Relaxed point defects in TiHf4C4N (C2/m)

Each is one defect in a periodic cell, named by the atoms that it adds and removes. Nearby atoms may have rearranged, and its site needn't be the most stable one. Unless it was free, the lattice is the bulk crystal's, which may come from another functional.

Cu in place of one Hf atom (C32CuHf31N8Ti8), relaxed in r2SCAN:
80
Lattice="3.8816 -6.462 -6.8761 -3.8816 -6.462 6.8761 -2.937 0 -13.7668" pbc="T T T"
N -0.98 -6.462 -17.204
Hf -0.028 -6.462 -15.126
C -1.535 -8.079 -14.439
C -1.535 -4.845 -14.439
Ti -2.935 0 -13.76
C 0.995 -6.462 -13.092
Hf -0.499 -8.08 -12.411
Hf -0.499 -4.844 -12.411
C -1.965 -9.706 -11.716
C -1.971 -6.462 -11.723
C -1.965 -3.218 -11.716
Hf 1.956 -6.462 -11.051
Hf -3.367 -11.34 -11.038
Hf -3.396 -8.084 -11.044
Hf -3.396 -4.84 -11.044
Hf -3.367 -1.584 -11.038
N 0.478 -8.071 -10.33
N -4.866 -6.462 -10.33
N 0.478 -4.853 -10.33
Hf -0.992 -9.749 -9.616
Hf -1 -6.462 -9.607
Hf -0.992 -3.175 -9.616
C -2.478 -11.264 -8.902
C -2.422 -8.079 -8.935
C 2.917 -6.462 -8.936
C -2.422 -4.845 -8.935
C -2.478 -1.66 -8.902
Hf -3.9 -9.695 -8.237
Hf 1.446 -8.081 -8.242
Hf -3.895 -6.462 -8.236
Hf 1.446 -4.843 -8.242
Hf -3.9 -3.229 -8.237
C -0.051 -9.708 -7.572
C -5.392 -8.08 -7.575
C -0.047 -6.462 -7.565
C -5.392 -4.844 -7.575
C -0.051 -3.216 -7.572
Ti -1.469 -11.317 -6.912
Ti -1.465 -8.082 -6.885
Ti -1.465 -4.842 -6.885
Ti -1.469 -1.607 -6.912
C -2.885 -9.689 -6.212
C 2.463 -8.082 -6.208
C -2.887 -6.462 -6.204
C 2.463 -4.841 -6.208
C -2.885 -3.235 -6.212
Hf 0.982 -9.692 -5.532
Hf -4.375 -8.061 -5.506
Hf 0.96 -6.462 -5.532
Hf -4.375 -4.862 -5.506
Hf 0.982 -3.232 -5.532
C -5.893 -6.462 -4.961
C -0.487 -11.317 -4.836
C -0.495 -8.077 -4.85
C -0.495 -4.847 -4.85
C -0.487 -1.607 -4.836
Hf -1.921 -9.704 -4.18
Hf -1.921 -3.22 -4.18
Hf -1.981 -6.462 -4.139
N -3.316 -8.169 -3.503
N -3.316 -4.755 -3.503
Hf 0.472 -11.311 -2.725
Hf 0.463 -8.08 -2.729
Hf 0.463 -4.844 -2.729
Hf 0.472 -1.613 -2.725
Cu -5.197 -6.462 -2.214
C -0.975 -6.462 -2.057
C -0.953 -9.693 -2.044
C -0.953 -3.231 -2.044
Hf -2.471 -8.061 -1.394
Hf -2.471 -4.863 -1.394
C -3.913 -6.462 -0.643
Ti -0.003 -9.688 -0.009
Ti 0.001 -6.462 -0.009
Ti -0.003 -3.236 -0.009
C -1.412 -8.085 0.668
C -1.412 -4.839 0.668
Hf -2.91 -6.462 1.328
N -1.941 -9.69 3.428
N -1.941 -3.234 3.428

Cu in place of one Ti atom (C32CuHf32N8Ti7, net moment 1.4 μB), relaxed in r2SCAN:
80
Lattice="3.8816 -6.462 -6.8761 -3.8816 -6.462 6.8761 -2.937 0 -13.7668" pbc="T T T"
N -0.983 -6.46 -17.213
Hf -0.025 -6.46 -15.125
C -1.513 -8.07 -14.446
C -1.513 -4.851 -14.446
Ti -2.934 -9.694 -13.766
Ti -2.934 -6.46 -13.766
Ti -2.934 -3.226 -13.766
C 0.996 -6.46 -13.089
Hf -0.503 -8.077 -12.416
Hf -0.503 -4.844 -12.416
C -1.974 -9.696 -11.728
C -1.975 -6.46 -11.719
C -1.974 -3.224 -11.728
Hf -3.384 -11.324 -11.068
Hf 1.933 -6.46 -11.051
Hf -3.384 -1.597 -11.068
Hf -3.402 -8.079 -11.041
Hf -3.402 -4.842 -11.041
N -4.875 -9.691 -10.328
N 0.469 -8.08 -10.326
N 0.469 -4.84 -10.326
N -4.875 -3.229 -10.328
Hf -0.996 -9.689 -9.604
Hf -1.006 -6.46 -9.604
Hf -0.996 -3.231 -9.604
C 2.878 -6.46 -9.012
C -2.424 -11.303 -8.921
C -2.425 -8.076 -8.928
C -2.424 -4.845 -8.928
C -2.424 -1.617 -8.921
Hf -3.896 -9.7 -8.245
Hf 1.458 -8.069 -8.224
Hf -3.918 -6.46 -8.232
Hf 1.458 -4.852 -8.224
Hf -3.896 -3.221 -8.245
C -0.046 -9.689 -7.559
C -5.361 -8.124 -7.579
C -0.037 -6.46 -7.556
C -5.361 -4.796 -7.579
C -0.046 -3.231 -7.559
Ti -1.465 -11.309 -6.882
Ti -1.465 -8.079 -6.882
Cu -6.815 -6.46 -6.889
Ti -1.465 -4.841 -6.882
Ti -1.465 -1.612 -6.882
C -2.884 -9.689 -6.205
C 2.431 -8.124 -6.186
C -2.894 -6.46 -6.208
C 2.431 -4.796 -6.186
C -2.884 -3.231 -6.205
Hf 0.966 -9.7 -5.519
Hf -4.388 -8.069 -5.541
Hf 0.987 -6.46 -5.533
Hf -4.388 -4.852 -5.541
Hf 0.966 -3.221 -5.519
C -0.507 -11.303 -4.844
C -0.506 -8.075 -4.836
C -5.808 -6.46 -4.753
C -0.506 -4.845 -4.836
C -0.507 -1.617 -4.844
Hf -1.935 -9.689 -4.161
Hf -1.924 -6.46 -4.161
Hf -1.935 -3.231 -4.161
N -3.399 -8.08 -3.439
N -3.399 -4.84 -3.439
Hf 0.454 -11.324 -2.697
Hf 0.471 -8.078 -2.724
Hf -4.864 -6.46 -2.714
Hf 0.471 -4.842 -2.724
Hf 0.454 -1.597 -2.697
C -0.957 -9.696 -2.037
C -0.955 -6.46 -2.045
C -0.957 -3.224 -2.037
Hf -2.427 -8.077 -1.348
Hf -2.427 -4.844 -1.348
C -3.927 -6.46 -0.676
C -1.418 -8.07 0.681
C -1.418 -4.851 0.681
Hf -2.906 -6.46 1.36
N -1.948 -6.46 3.449

Cu in place of one C atom (C31CuHf32N8Ti8), relaxed in r2SCAN:
80
Lattice="3.8816 -6.462 -6.8761 -3.8816 -6.462 6.8761 -2.937 0 -13.7668" pbc="T T T"
Hf 0.019 -6.462 -15.105
C -1.511 -8.073 -14.445
C -1.511 -4.851 -14.445
Ti -2.923 -9.701 -13.758
Ti -2.92 -6.462 -13.774
Ti -2.923 -3.222 -13.758
C 1.008 -6.462 -13.092
Hf -0.518 -8.076 -12.405
Hf -0.518 -4.848 -12.405
C -1.971 -9.691 -11.731
C -1.958 -6.462 -11.721
C -1.971 -3.233 -11.731
Hf -3.422 -11.296 -11.056
Hf 1.97 -6.462 -11.075
Hf -3.422 -1.628 -11.056
Hf -3.369 -8.097 -11.034
Hf -3.369 -4.827 -11.034
N -4.869 -9.7 -10.327
N 0.477 -8.08 -10.324
N -4.87 -6.462 -10.328
N 0.477 -4.844 -10.324
N -4.869 -3.224 -10.327
Hf -0.997 -9.697 -9.601
Hf -0.995 -6.462 -9.616
Hf -0.997 -3.227 -9.601
C -2.42 -11.301 -8.932
C -2.427 -8.07 -8.935
C 2.919 -6.462 -8.928
C -2.427 -4.854 -8.935
C -2.42 -1.623 -8.932
Hf -3.929 -9.681 -8.26
Hf -3.929 -3.243 -8.26
Hf 1.448 -8.056 -8.237
Hf -3.9 -6.462 -8.243
Hf 1.448 -4.868 -8.237
C -0.054 -9.692 -7.556
C -5.401 -8.076 -7.572
C -0.051 -6.462 -7.561
C -5.401 -4.848 -7.572
C -0.054 -3.231 -7.556
Ti -1.466 -8.022 -6.89
Ti 3.874 -6.462 -6.889
Ti -1.466 -4.902 -6.89
Ti -1.599 -11.06 -6.827
Ti -1.599 -1.864 -6.827
C -2.901 -9.664 -6.201
C 2.464 -8.076 -6.205
C -2.879 -6.462 -6.218
C 2.464 -4.848 -6.205
C -2.901 -3.26 -6.201
Hf -4.388 -8.078 -5.559
Hf -4.388 -4.846 -5.559
Hf 0.965 -9.692 -5.531
Hf 0.971 -6.462 -5.529
Hf 0.965 -3.232 -5.531
C -5.865 -6.462 -4.857
C -0.501 -11.296 -4.846
C -0.499 -8.069 -4.835
C -0.499 -4.855 -4.835
C -0.501 -1.628 -4.846
Hf -1.926 -6.462 -4.156
Hf -1.931 -9.674 -4.146
Hf -1.931 -3.25 -4.146
N -3.41 -8.072 -3.445
N 1.94 -6.462 -3.443
N -3.41 -4.852 -3.445
Hf -4.925 -6.462 -2.919
Hf 0.46 -11.3 -2.709
Hf 0.492 -8.068 -2.731
Hf 0.492 -4.856 -2.731
Hf 0.46 -1.624 -2.709
C -0.965 -9.687 -2.042
C -0.957 -6.462 -2.038
C -0.965 -3.237 -2.042
Hf -2.342 -8.148 -1.379
Hf -2.342 -4.776 -1.379
Cu -4.189 -6.462 -0.543
C -1.411 -8.076 0.682
C -1.411 -4.848 0.682
Hf -2.781 -6.462 1.502

Cu in place of one N atom (C32CuHf32N7Ti8), relaxed in r2SCAN:
80
Lattice="3.8816 -6.462 -6.8761 -3.8816 -6.462 6.8761 -2.937 0 -13.7668" pbc="T T T"
Ti 0.946 -6.461 -20.635
Cu -0.993 -6.46 -17.204
Hf 0.056 -6.46 -14.972
C -1.517 -8.081 -14.429
C -1.517 -4.84 -14.429
Ti -2.934 -9.69 -13.766
Ti -2.932 -6.461 -13.773
Ti -2.934 -3.229 -13.766
C 1.009 -6.46 -13.062
Hf -0.493 -8.081 -12.391
Hf -0.493 -4.839 -12.391
C -1.957 -9.677 -11.731
C -1.968 -6.46 -11.719
C -1.957 -3.243 -11.731
Hf -3.311 -11.193 -11.095
Hf -3.311 -1.728 -11.095
Hf -3.408 -8.052 -11.042
Hf 1.965 -6.46 -11.026
Hf -3.408 -4.869 -11.042
N -4.875 -9.66 -10.328
N 0.475 -8.074 -10.32
N -4.874 -6.46 -10.327
N 0.476 -4.846 -10.32
N -4.875 -3.26 -10.328
Hf -0.988 -9.683 -9.589
Hf -1.014 -6.46 -9.614
Hf -0.988 -3.238 -9.589
C -2.416 -11.301 -8.922
C -2.428 -8.073 -8.927
C 2.919 -6.46 -8.921
C -2.428 -4.847 -8.927
C -2.415 -1.62 -8.922
Hf -3.908 -9.699 -8.246
Hf 1.444 -8.081 -8.25
Hf -3.898 -6.46 -8.227
Hf 1.444 -4.839 -8.25
Hf -3.908 -3.222 -8.246
C -0.051 -9.695 -7.558
C -5.392 -8.073 -7.567
C -0.058 -6.46 -7.579
C -5.392 -4.848 -7.567
C -0.05 -3.226 -7.558
Ti -1.447 -11.288 -6.876
Ti -1.484 -8.095 -6.888
Ti -1.484 -4.825 -6.888
Ti -1.447 -1.633 -6.876
C -2.88 -9.688 -6.207
C 2.468 -8.081 -6.211
C -2.891 -6.46 -6.208
C 2.468 -4.839 -6.211
C -2.88 -3.233 -6.207
Hf 0.894 -6.46 -5.669
Hf 0.977 -9.684 -5.519
Hf -4.353 -8.072 -5.543
Hf -4.353 -4.849 -5.543
Hf 0.977 -3.237 -5.519
C -5.841 -6.46 -4.852
C -0.502 -11.309 -4.837
C -0.516 -8.082 -4.844
C -0.516 -4.839 -4.844
C -0.502 -1.611 -4.837
Hf -1.943 -9.7 -4.176
Hf -1.913 -6.46 -4.151
Hf -1.943 -3.221 -4.176
N -3.406 -8.079 -3.444
N -3.407 -4.842 -3.444
Hf 0.478 -11.331 -2.722
Hf 0.38 -8.19 -2.67
Hf -4.9 -6.46 -2.737
Hf 0.379 -4.731 -2.67
Hf 0.477 -1.59 -2.722
C -0.974 -9.705 -2.034
C -0.972 -6.46 -2.036
C -0.974 -3.216 -2.034
Hf -2.46 -8.071 -1.346
Hf -2.46 -4.849 -1.346
C -3.922 -6.46 -0.68
C -1.42 -8.072 0.678
C -1.42 -4.848 0.678
Hf -2.915 -6.46 1.339
